Relaxed surfaces of Sr19In8N7 (Fm-3m)

Miller indices refer to the conventional cell with roughly a = 15.7 Å. A slab's termination, or an adsorbate's site, needn't be the most stable one. Unless it was free, the lattice is the bulk crystal's, which may come from another functional.

A (111) slab (16 In, 14 N and 38 Sr atoms), relaxed in r2SCAN+rVV10 with the first 34 atoms held:
68
Lattice="11.0022 0 0 -5.5011 9.5282 0 0 0 31.8705" pbc="T T F"
In 5.501 3.176 11.867
Sr 0 0 12.192
Sr 3.631 0 12.192
Sr 7.371 0 12.192
Sr -1.815 3.144 12.192
Sr 1.815 3.144 12.192
Sr -3.686 6.384 12.192
Sr 3.686 6.384 12.192
In 0 6.352 12.516
N 1.914 1.105 13.754
N 9.088 1.105 13.754
N 5.501 7.318 13.754
In -1.569 5.446 15.078
In 1.569 5.446 15.078
In 0 8.164 15.078
Sr 0 2.096 15.156
Sr 3.669 2.118 15.187
Sr 7.333 2.118 15.187
Sr 5.501 5.292 15.187
Sr -3.686 8.48 15.156
Sr 3.686 8.48 15.156
N 5.501 3.176 16.683
Sr 5.501 1.06 18.179
Sr 3.669 4.234 18.179
Sr 7.333 4.234 18.179
Sr 0 4.256 18.21
Sr -1.815 7.4 18.21
Sr 1.815 7.4 18.21
In 1.569 0.906 18.289
In 9.433 0.906 18.289
In 5.501 7.717 18.289
N -1.914 5.247 19.612
N 1.914 5.247 19.612
N 0 8.562 19.612
Sr 1.871 1.08 9.187
Sr 9.132 1.08 9.187
Sr 0 4.225 9.165
Sr -1.842 7.416 9.165
Sr 1.842 7.416 9.165
Sr 5.501 7.368 9.187
In 5.501 1.394 9.387
In 3.957 4.067 9.387
In 7.045 4.067 9.387
N 0 6.352 10.369
N 0 2.241 10.542
N -3.56 8.408 10.542
N 3.56 8.408 10.542
In 0 0 20.842
In 5.501 3.176 21.049
Sr -1.837 3.205 21.152
Sr 1.837 3.205 21.152
Sr -3.644 6.335 21.152
Sr 3.644 6.335 21.152
Sr 0 6.352 21.218
Sr -1.807 9.516 21.152
Sr 1.807 9.516 21.152
N 0 4.13 22.873
N -1.925 7.463 22.873
N 1.925 7.463 22.873
In 3.998 2.308 23.732
In 7.004 2.308 23.732
In 5.501 4.911 23.732
Sr 0 2.194 24.213
Sr -1.878 5.268 24.193
Sr 1.878 5.268 24.193
Sr -3.601 8.431 24.213
Sr 3.601 8.431 24.213
Sr 0 8.52 24.193

A (511) slab (32 In, 28 N and 76 Sr atoms), relaxed in r2SCAN+rVV10 with the first 50 atoms held:
136
Lattice="11.0022 0 0 -5.5011 28.5847 0 0 0 27.0589" pbc="T T F"
N 3.587 5.569 11.352
N 7.415 5.569 11.352
N 0 24.672 11.483
In 0 17.245 11.765
Sr -1.815 26.457 11.843
Sr 1.815 26.457 11.843
Sr 1.87 7.411 11.873
Sr 5.501 7.411 11.873
Sr 9.132 7.411 11.873
Sr 3.686 16.95 11.903
Sr 7.317 16.95 11.903
In 5.501 26.161 11.981
N 5.501 18.734 12.263
N 3.587 9.253 12.394
N 7.415 9.253 12.394
In 0 20.264 12.619
Sr 0 1.412 12.869
Sr -1.832 10.941 12.871
Sr 1.832 10.941 12.871
Sr 5.501 10.905 12.861
Sr -3.686 20.443 12.891
Sr 3.686 20.443 12.891
In 3.932 1.361 13.051
In 7.07 1.361 13.051
N 0 12.704 13.37
In -3.932 24.048 13.689
In 3.932 24.048 13.689
Sr 3.686 4.965 13.849
Sr 7.317 4.965 13.849
Sr -1.832 14.467 13.869
Sr 1.832 14.467 13.869
Sr 5.501 14.504 13.879
Sr 0 23.996 13.871
In 0 5.144 14.121
N 3.587 16.156 14.346
N 7.415 16.156 14.346
N 5.501 6.674 14.477
Sr 3.686 8.459 14.837
Sr 7.317 8.459 14.837
In 0 27.832 14.759
Sr -1.87 17.998 14.867
Sr 1.87 17.998 14.867
Sr 5.501 17.998 14.867
Sr -3.686 27.537 14.897
Sr 3.686 27.537 14.897
In 0 8.164 14.975
N 0 0.737 15.257
N -3.587 19.84 15.388
N 3.587 19.84 15.388
In 5.501 2.266 15.613
Sr 0 22.012 7.763
Sr 0 3.222 7.909
Sr -1.858 12.642 7.905
Sr 1.858 12.642 7.905
In 4.098 2.989 7.968
In 6.904 2.989 7.968
Sr -3.508 21.791 7.965
Sr 3.508 21.791 7.965
In 5.501 12.618 8.291
N 0 14.294 8.446
N -1.882 23.374 8.508
N 1.882 23.374 8.508
Sr -3.397 25.4 8.506
Sr 3.397 25.4 8.506
Sr -1.838 16.105 8.749
Sr 1.838 16.105 8.749
Sr 3.715 6.362 8.865
Sr 7.288 6.362 8.865
Sr 0 25.281 8.945
In 0 7.021 9.008
In 5.501 15.527 9.142
Sr 5.501 0.025 9.196
N 5.501 8.02 9.354
N -1.926 27.047 9.486
N 1.926 27.047 9.486
In 0 9.869 9.567
Sr 1.94 0.347 9.699
Sr 9.062 0.347 9.699
Sr 3.743 9.785 9.811
Sr 7.259 9.785 9.811
Sr 5.501 19.096 9.87
N 0 2.175 10.099
In -1.56 19.387 10.101
In 1.56 19.387 10.101
In 3.885 13.471 10.805
In 7.117 13.471 10.805
Sr 1.888 3.841 10.894
Sr 9.114 3.841 10.894
Sr 0 13.515 10.905
Sr -1.832 22.961 10.933
Sr 1.832 22.961 10.933
Sr 5.501 3.907 10.999
In 5.501 23.165 11.048
Sr 1.823 2.455 15.786
Sr 9.179 2.455 15.786
Sr 0 11.887 15.83
Sr 5.501 21.503 15.757
In 3.884 11.943 15.936
In 7.118 11.943 15.936
Sr -1.886 21.563 15.859
Sr 1.886 21.563 15.859
In 1.548 6.054 16.634
In 9.454 6.054 16.634
N 0 23.238 16.649
Sr 5.501 6.231 16.872
Sr 3.745 15.629 16.932
Sr 7.258 15.629 16.932
Sr -1.94 25.067 17.033
Sr 1.94 25.067 17.033
N 5.501 3.773 17.13
In 0 15.564 17.166
N -3.582 26.938 17.252
N 3.582 26.938 17.252
N 5.501 17.394 17.383
Sr 5.501 25.378 17.541
In 5.501 9.902 17.619
In 0 18.413 17.729
Sr 0 0.136 17.78
Sr 3.716 19.045 17.883
Sr 7.286 19.045 17.883
Sr 1.838 9.305 17.982
Sr 9.164 9.305 17.982
N 1.902 2.032 18.178
N 9.1 2.032 18.178
N 0 11.12 18.289
Sr -2.133 28.578 18.268
Sr 2.133 28.578 18.268
In 5.501 12.824 18.438
Sr 3.587 3.672 18.672
Sr 7.415 3.672 18.672
Sr -1.86 12.768 18.829
Sr 1.86 12.768 18.829
Sr 0 22.184 18.838
In -4.101 22.412 18.792
In 4.101 22.412 18.792
Sr 0 3.388 18.938

A (511) slab (32 In, 28 N and 76 Sr atoms), relaxed in r2SCAN+rVV10 with the first 55 atoms held:
136
Lattice="11.0022 0 0 -5.5011 28.5847 0 0 0 27.3996" pbc="T T F"
In 0 17.245 11.604
Sr 1.87 7.411 11.712
Sr 5.501 7.411 11.712
Sr 9.132 7.411 11.712
Sr 3.686 16.95 11.742
Sr 7.317 16.95 11.742
Sr -1.815 26.457 11.683
Sr 1.815 26.457 11.683
In 5.501 26.161 11.821
N 5.501 18.734 12.102
N 3.587 9.253 12.233
N 7.415 9.253 12.233
In 0 20.264 12.458
Sr 0 1.412 12.709
Sr -1.832 10.941 12.711
Sr 1.832 10.941 12.711
Sr 5.501 10.905 12.701
Sr -3.686 20.443 12.731
Sr 3.686 20.443 12.731
In 3.932 1.361 12.891
In 7.07 1.361 12.891
N 0 12.704 13.21
In -3.932 24.048 13.529
In 3.932 24.048 13.529
Sr 3.686 4.965 13.689
Sr 7.317 4.965 13.689
Sr -1.832 14.467 13.708
Sr 1.832 14.467 13.708
Sr 5.501 14.504 13.719
Sr 0 23.996 13.711
In 0 5.144 13.961
N 3.587 16.156 14.186
N 7.415 16.156 14.186
N 5.501 6.674 14.317
In 0 27.832 14.599
Sr 3.686 8.459 14.677
Sr 7.317 8.459 14.677
Sr -1.87 17.998 14.707
Sr 1.87 17.998 14.707
Sr 5.501 17.998 14.707
Sr -3.686 27.537 14.737
Sr 3.686 27.537 14.737
In 0 8.164 14.815
N 0 0.737 15.097
N -3.587 19.84 15.228
N 3.587 19.84 15.228
In 5.501 2.266 15.453
Sr 1.815 2.446 15.725
Sr 9.187 2.446 15.725
Sr 0 11.999 15.703
Sr -1.832 21.528 15.705
Sr 1.832 21.528 15.705
Sr 5.501 21.492 15.695
In 3.932 11.948 15.885
In 7.07 11.948 15.885
Sr 1.459 12.609 7.637
Sr 0.205 22.072 7.577
Sr -3.528 21.89 8.025
In 5.201 12.61 8.258
Sr 3.366 25.256 8.29
N 0.215 14.45 8.401
Sr -1.97 15.406 8.363
N -1.911 23.449 8.355
Sr -3.341 25.541 8.419
N 1.707 23.598 8.45
Sr 7.311 6.425 8.736
Sr 3.729 6.451 8.702
Sr 1.806 16.181 8.658
Sr 0.009 25.338 8.808
In -0.011 7.193 8.89
Sr 5.637 0.117 9.166
N 5.531 8.047 9.188
In 5.37 15.497 9.18
N 1.982 27.115 9.327
N -1.86 27.214 9.363
Sr 9.394 0.126 9.574
In 0.075 9.866 9.592
Sr 7.293 9.905 9.563
Sr 2.024 0.518 9.669
Sr 3.741 9.841 9.661
Sr 5.337 19.197 9.739
In -1.545 19.284 9.852
In 1.561 19.385 10.054
N 0.016 1.994 10.344
Sr 9.113 3.713 10.544
Sr 1.594 4.006 10.508
In 6.995 13.425 10.65
Sr -0.021 13.459 10.689
In 3.662 13.483 10.743
Sr 1.966 22.902 10.676
Sr 5.427 3.917 10.774
Sr -1.686 22.921 10.775
In 5.599 23.171 11
N 3.528 5.539 11.088
N 7.419 5.502 11.115
N -0.007 24.673 11.408
In 1.561 6.055 16.474
In 9.462 6.075 16.467
N -0.004 23.247 16.486
Sr 3.661 15.547 16.641
Sr 7.34 15.543 16.642
Sr 1.78 25.114 16.622
In -0.002 15.415 16.662
Sr 5.527 6.232 16.761
Sr 5.553 25.234 16.911
Sr -1.923 25.048 17.005
N -3.604 26.894 17.066
N 5.505 17.261 17.543
N 3.545 26.734 17.548
In 5.495 9.857 17.575
Sr 0.007 0.073 17.706
In 0.009 18.649 17.707
Sr 1.805 9.437 17.84
Sr -3.644 19.042 17.767
Sr 3.658 19.061 17.766
Sr 9.18 9.442 17.858
Sr 7.496 0.17 17.976
N 1.898 1.964 18.116
N 9.126 2.009 18.104
Sr -2.12 28.57 18.081
N -0.004 11.242 18.152
In 5.504 12.865 18.317
Sr 3.644 3.795 18.605
In 3.928 22.548 18.621
Sr 7.547 3.968 18.732
Sr 0.162 22.349 18.74
In -4.28 22.459 18.721
Sr -1.844 12.973 18.768
Sr 1.847 12.965 18.768
Sr 0.044 3.302 18.911
N 5.533 5.27 19.023
In -1.521 16.504 19.117
In 1.526 16.501 19.116
Sr 5.5 16.15 19.644
Sr 3.341 25.748 19.74
Sr 5.425 7.225 20.164

A (311) slab (24 In, 21 N and 57 Sr atoms), relaxed in r2SCAN+rVV10 with the first 55 atoms held:
102
Lattice="11.0022 0 0 -5.5011 18.2452 0 0 0 31.1509" pbc="T T F"
Sr 3.686 5.556 12.432
Sr 7.317 5.556 12.432
Sr -1.832 11.612 12.448
Sr 1.832 11.612 12.448
Sr 5.501 11.577 12.432
In 0 18.012 12.391
Sr -3.686 17.698 12.479
Sr 3.686 17.698 12.479
In 0 5.689 12.73
N 0 1.154 13.127
N 0 13.269 13.23
N 5.501 7.139 13.332
In 5.501 2.605 13.729
Sr 1.815 2.737 14.027
Sr 9.187 2.737 14.027
Sr 3.686 8.841 13.98
Sr 7.317 8.841 13.98
Sr -1.832 14.927 14.011
Sr 1.832 14.927 14.011
Sr 5.501 14.961 14.027
In 0 8.527 14.068
N -3.587 16.514 14.759
N 3.587 16.514 14.759
In -1.569 6.162 15.406
In 1.569 6.162 15.406
Sr 0 0 15.575
Sr 3.631 0 15.575
Sr 7.371 0 15.575
Sr 5.501 6.081 15.577
Sr 0 12.164 15.574
In 3.932 12.084 15.745
In 7.07 12.084 15.745
N 1.914 1.731 16.392
N 9.088 1.731 16.392
Sr 0 3.284 17.124
Sr 3.669 3.319 17.14
Sr 7.333 3.319 17.14
In 5.501 9.718 17.083
Sr -3.686 15.508 17.124
Sr 3.686 15.508 17.124
Sr -1.815 9.405 17.17
Sr 1.815 9.405 17.17
In 0 15.64 17.422
N 0 11.106 17.818
N 5.501 4.976 17.921
N 5.501 17.091 18.024
In 5.501 12.557 18.421
Sr 1.815 0.547 18.672
Sr 9.187 0.547 18.672
Sr 3.669 6.633 18.702
Sr 7.333 6.633 18.702
Sr 0 6.668 18.719
Sr -1.815 12.689 18.719
Sr 1.815 12.689 18.719
In 5.501 0.233 18.759
Sr 3.72 7.988 7.737
Sr 7.282 7.988 7.737
In 0 8.375 8.14
N 5.501 9.535 8.527
Sr 1.918 5.089 9.109
Sr 9.085 5.089 9.109
Sr 5.501 4.988 9.262
Sr 3.675 11.154 9.301
Sr 7.327 11.154 9.301
In 0 10.883 9.42
N 3.583 6.536 9.916
N 7.419 6.536 9.916
Sr 5.501 8.337 10.85
Sr 0 14.37 10.841
Sr -1.911 8.281 10.947
Sr 1.911 8.281 10.947
In -4.084 14.358 10.945
In 4.084 14.358 10.945
Sr 0 2.249 10.969
In 3.951 2.179 11.143
In 7.051 2.179 11.143
N 3.591 10.03 11.683
N 7.412 10.03 11.683
N -1.914 8.216 19.467
N 1.914 8.216 19.467
In -1.549 16.1 20.008
In 1.549 16.1 20.008
In 1.406 3.878 20.226
In 9.597 3.878 20.226
Sr 3.592 9.954 20.216
Sr 7.41 9.954 20.216
Sr 5.501 15.952 20.225
Sr 5.501 3.868 20.302
Sr 0 9.916 20.291
N 5.501 13.497 20.357
N -1.927 11.712 21.187
N 1.927 11.712 21.187
In 5.501 7.35 21.746
Sr -1.822 7.108 21.859
Sr 1.822 7.108 21.859
Sr -3.649 13.199 21.936
Sr 3.649 13.199 21.936
Sr 0 13.265 21.859
N 0 8.735 22.617
In 5.501 9.806 23.077
Sr -1.781 10.304 23.39
Sr 1.781 10.304 23.39

A (210) slab (24 In, 21 N and 57 Sr atoms), relaxed in r2SCAN+rVV10 with the first 34 atoms held:
102
Lattice="15.5595 0 0 -7.7798 17.3961 0 0 0 24.8454" pbc="T T F"
In 4.999 3.731 11.179
In 10.56 3.731 11.179
Sr -2.567 9.289 11.24
Sr 2.567 9.289 11.24
N 7.78 14.975 11.212
Sr 0 3.444 11.275
Sr 7.78 9.279 11.261
Sr -5.212 15.1 11.275
Sr 0 15.078 11.264
Sr 5.212 15.1 11.275
N 0 9.227 11.365
In 2.781 5.715 12.171
In 12.779 5.715 12.171
Sr 0 0 12.423
N 2.707 0 12.423
Sr 5.188 0 12.423
N 7.78 0 12.423
Sr 10.371 0 12.423
N 12.853 0 12.423
Sr 0 11.586 12.388
Sr 7.78 5.81 12.457
In -4.999 11.681 12.674
In 4.999 11.681 12.674
N 7.78 8.169 13.481
Sr 2.567 2.296 13.571
Sr 7.78 2.318 13.582
Sr 12.992 2.296 13.571
N 0 2.421 13.633
Sr 0 8.117 13.584
Sr 5.212 8.107 13.606
Sr 10.347 8.107 13.606
Sr 7.78 13.952 13.571
In -2.781 13.666 13.666
In 2.781 13.666 13.666
Sr 5.539 2.3 7.523
Sr 10.021 2.3 7.523
Sr -2.331 8.225 7.594
Sr 2.331 8.225 7.594
Sr 7.78 8.344 7.78
Sr 0 14.533 7.764
Sr 0 2.967 7.925
N 0 8.092 8.002
In -4.728 14.732 8.024
In 4.728 14.732 8.024
N 7.78 2.666 8.055
Sr 5.13 10.606 8.752
Sr 10.43 10.606 8.752
Sr 0 10.382 8.929
Sr 7.78 16.312 8.905
In -2.689 16.395 8.871
In 2.689 16.395 8.871
N -2.716 10.292 9.04
N 2.716 10.292 9.04
N 7.78 10.32 8.989
Sr 7.78 4.766 9.057
In 2.878 4.642 9.241
In 12.682 4.642 9.241
N 0 1.337 9.712
Sr -2.491 12.689 9.742
Sr 2.491 12.689 9.742
N 0 13.075 9.696
Sr 7.78 12.807 9.792
Sr 7.78 1.134 10.043
Sr 0 6.925 10.044
Sr 2.622 1.162 10.083
Sr 12.937 1.162 10.083
In 5.012 6.711 10.155
In 10.547 6.711 10.155
In -2.767 10.685 14.691
In 2.767 10.685 14.691
Sr 7.78 10.472 14.802
Sr -5.158 16.234 14.762
Sr 5.158 16.234 14.762
Sr 0 16.262 14.803
N 7.78 4.321 15.149
Sr 0 4.59 15.054
Sr 5.289 4.708 15.103
Sr 10.271 4.708 15.103
N 7.78 16.059 15.133
In -4.902 12.754 15.604
In 4.902 12.754 15.604
N 5.064 7.104 15.806
N 10.496 7.104 15.806
Sr 0 12.63 15.788
Sr 0 1.084 15.94
Sr 7.78 7.014 15.916
N 0 7.076 15.856
In 5.09 1.001 15.975
In 10.469 1.001 15.975
Sr -2.65 6.791 16.093
Sr 2.65 6.791 16.093
In 3.052 2.664 16.821
In 12.508 2.664 16.821
N 7.78 9.304 16.843
N 0 14.73 16.79
Sr 7.78 14.43 16.92
Sr 7.78 2.863 17.081
Sr 0 9.052 17.065
Sr 5.449 9.171 17.252
Sr 10.111 9.171 17.252
Sr -2.241 15.097 17.323
Sr 2.241 15.097 17.323

A (531) slab (32 In, 28 N and 76 Sr atoms), relaxed in r2SCAN+rVV10 with the first 53 atoms held:
136
Lattice="19.0565 0 0 -3.1761 18.7899 0 0 0 25.9202" pbc="T T F"
In 4.541 16.873 11.129
Sr 6.352 4.295 11.224
Sr 11.644 10.559 11.223
Sr -2.116 16.821 11.225
Sr 10.608 16.836 11.198
Sr -1.08 10.544 11.25
In 4.988 10.506 11.319
In 0 4.14 11.509
N 16.985 8.193 11.567
N 5.247 1.867 11.682
In 7.258 18.251 11.879
Sr 3.208 5.889 12.092
Sr 9.497 5.889 12.092
Sr 15.88 5.938 12.118
In 2.27 11.884 12.069
Sr 14.832 12.138 12.118
Sr 8.47 12.168 12.099
Sr 1.058 18.43 12.101
Sr 13.752 18.43 12.066
N 13.67 9.874 12.482
N 0 16.106 12.539
N 8.562 3.548 12.597
Sr 7.4 1.283 12.96
Sr 13.762 1.253 12.979
In 0.906 1.537 13.009
Sr -0.032 7.532 12.986
Sr 6.352 7.484 12.96
Sr 12.736 7.532 12.986
Sr -1.058 13.781 12.977
Sr 5.304 13.781 13.013
In 11.799 13.96 13.199
N 16.985 11.555 13.397
N 5.247 5.229 13.512
In 3.176 9.282 13.569
Sr 4.256 2.878 13.828
In 17.245 2.915 13.759
Sr 10.589 2.863 13.855
Sr 15.88 9.127 13.854
In 14.516 15.338 13.949
Sr 2.116 15.39 13.853
Sr 8.448 15.376 13.881
In 9.528 8.971 14.139
N 7.457 13.024 14.197
N 14.775 6.698 14.312
In 0.906 4.293 14.509
Sr 7.4 4.472 14.696
Sr 13.762 4.472 14.731
Sr -0.032 10.721 14.722
Sr 12.736 10.721 14.722
Sr 6.352 10.769 14.748
In 11.799 16.716 14.699
Sr -1.058 17 14.729
Sr 5.304 16.97 14.748
Sr 15.732 3.388 6.92
Sr 2.645 16.177 7.355
Sr 9.27 16.141 7.74
Sr 5.278 3.911 7.779
Sr 11.177 9.985 7.801
Sr -2.656 16.549 7.789
In 16.716 10.771 8.163
N 16.622 1.814 8.299
In 11.976 4.222 8.265
Sr 7.808 11.777 8.289
Sr 1.126 12.084 8.362
Sr 8.484 5.553 8.506
N 2.328 14.138 8.452
Sr 12.677 18.267 8.588
In 0.109 18.425 8.625
Sr 2.005 5.731 8.74
In 14.195 12.032 8.719
Sr -0.164 1.182 8.942
In 6.419 17.95 8.932
N 7.287 3.42 8.988
N 11.296 15.967 9.028
In 14.384 5.729 9.108
Sr 6.431 1.036 9.437
Sr 5.311 7.365 9.427
Sr 17.702 7.398 9.414
In -2.261 13.45 9.389
Sr 10.912 13.528 9.411
Sr 12.712 1.133 9.527
N 9.758 11.1 9.462
Sr 4.352 13.603 9.513
In 11.738 6.953 9.625
N 14.948 17.479 9.565
N 4.01 5.063 9.696
Sr 13.746 15.309 9.996
Sr 9.435 2.671 10.207
Sr 0.973 15.201 10.258
Sr 3.207 2.596 10.427
Sr 15.874 2.713 10.404
Sr 8.606 8.856 10.428
Sr 14.734 8.943 10.362
In 7.244 15.395 10.535
N 7.396 6.744 10.644
In 2.237 9.041 10.645
N 14.734 0.396 10.902
In 12.678 4.318 11.308
N -0.858 8.375 15.328
N 4.025 14.777 15.379
Sr 16.848 6.244 15.533
N 3.247 8.254 15.497
Sr 14.662 18.757 15.52
N 12.487 2.286 15.619
In 10.409 6.349 15.551
Sr 15.778 12.332 15.633
In 2.292 18.764 15.595
Sr 4.347 5.978 15.653
Sr 9.599 12.366 15.703
Sr 8.187 18.607 15.699
N 16.537 2.224 15.798
N 7.506 16.296 15.883
Sr 3.243 12.438 16.007
N 14.939 9.948 16.082
In 12.766 14.229 16.162
In 8.073 1.347 16.337
In 7.746 7.714 16.264
Sr 1.11 7.429 16.386
In -0.111 13.81 16.445
Sr 6.373 13.982 16.442
Sr 13.672 7.894 16.588
N -2.364 18.021 16.603
Sr 14.527 1.365 16.716
Sr 2.307 1.03 16.905
N 5.365 11.399 16.874
In 5.568 2.588 16.956
In 10.336 9.076 17.026
Sr 17.995 3.283 17.238
Sr 11.067 3.401 17.247
Sr 2.777 15.81 17.214
Sr 4.59 9.218 17.343
Sr 16.923 9.464 17.322
Sr 16.124 15.949 17.517
N 8.458 13.251 17.562
Sr 9.26 15.459 17.57
Sr 7.472 11.336 18.397

A (210) slab (24 In, 21 N and 57 Sr atoms), relaxed in r2SCAN+rVV10 with the first 56 atoms held:
102
Lattice="15.5595 0 0 -7.7798 17.3961 0 0 0 29.2474" pbc="T T F"
N 0 4.69 12.203
Sr 2.567 4.627 12.327
Sr 7.78 4.638 12.306
Sr 12.992 4.627 12.327
Sr 0 10.472 12.293
Sr -2.567 16.213 12.293
Sr 2.567 16.213 12.293
Sr 7.78 16.235 12.303
In 4.999 10.186 12.388
In 10.56 10.186 12.388
N 0 16.338 12.355
N 0 1.058 13.413
In 4.999 7.21 13.38
In 10.56 7.21 13.38
Sr -2.567 12.769 13.441
Sr 2.567 12.769 13.441
Sr 2.567 1.183 13.476
Sr 7.78 1.162 13.465
Sr 12.992 1.183 13.476
Sr 0 6.924 13.476
Sr 7.78 12.758 13.462
N 0 12.706 13.566
In -2.781 9.194 14.372
In 2.781 9.194 14.372
Sr 0 3.479 14.624
N 2.707 3.479 14.624
Sr 5.188 3.479 14.624
N 7.78 3.479 14.624
Sr 10.371 3.479 14.624
N 12.853 3.479 14.624
Sr 0 15.065 14.589
Sr 7.78 9.289 14.658
In -4.999 15.16 14.875
In 4.999 15.16 14.875
N 7.78 11.648 15.682
Sr 0 0.035 15.772
Sr -2.567 5.776 15.772
Sr 2.567 5.776 15.772
Sr 7.78 5.797 15.783
N 0 5.9 15.834
Sr 0 11.597 15.785
Sr 5.212 11.586 15.807
Sr 10.347 11.586 15.807
In -2.781 17.145 15.867
In 2.781 17.145 15.867
Sr 2.567 2.331 16.92
Sr 7.78 2.32 16.941
Sr 12.992 2.331 16.92
N 7.78 8.017 16.892
Sr 0 8.12 16.944
In -2.781 14.168 16.859
In 2.781 14.168 16.859
N 0 2.269 17.045
Sr 5.212 8.141 16.955
Sr 10.347 8.141 16.955
Sr 7.78 13.882 16.955
Sr 0 13.082 7.685
Sr 0 9.369 8.881
Sr -2.514 15.278 8.859
N 0 15.281 8.851
Sr 2.514 15.278 8.859
N 0 11.506 9.713
Sr -2.622 11.658 9.944
Sr 2.622 11.658 9.944
Sr 7.78 0.138 9.963
In 3.171 0.642 10.192
In 12.389 0.642 10.192
Sr 0 5.981 10.204
Sr -5.511 13.774 10.838
Sr 5.511 13.774 10.838
N -2.774 13.918 10.949
N 2.774 13.918 10.949
Sr 0 13.971 11.12
Sr 0 2.197 11.173
In 5.156 2.275 11.206
In 10.404 2.275 11.206
In -2.741 8.241 11.446
In 2.741 8.241 11.446
N 7.78 14.027 11.441
N 0 10.327 17.806
In -5.039 16.113 17.802
In 5.039 16.113 17.802
In 5.156 4.684 18.041
In 10.404 4.684 18.041
Sr 0 4.761 18.074
Sr 7.78 10.383 18.128
N 5.006 10.437 18.298
N 10.554 10.437 18.298
Sr -2.269 10.581 18.409
Sr 2.269 10.581 18.409
Sr 0 0.977 19.043
In 3.171 6.316 19.056
In 12.389 6.316 19.056
Sr 7.78 6.82 19.285
Sr -5.158 12.696 19.303
Sr 5.158 12.696 19.303
N 7.78 12.848 19.535
Sr 5.266 9.076 20.388
N 7.78 9.073 20.397
Sr 10.294 9.076 20.388
Sr 7.78 14.986 20.366
Sr 7.78 11.273 21.562
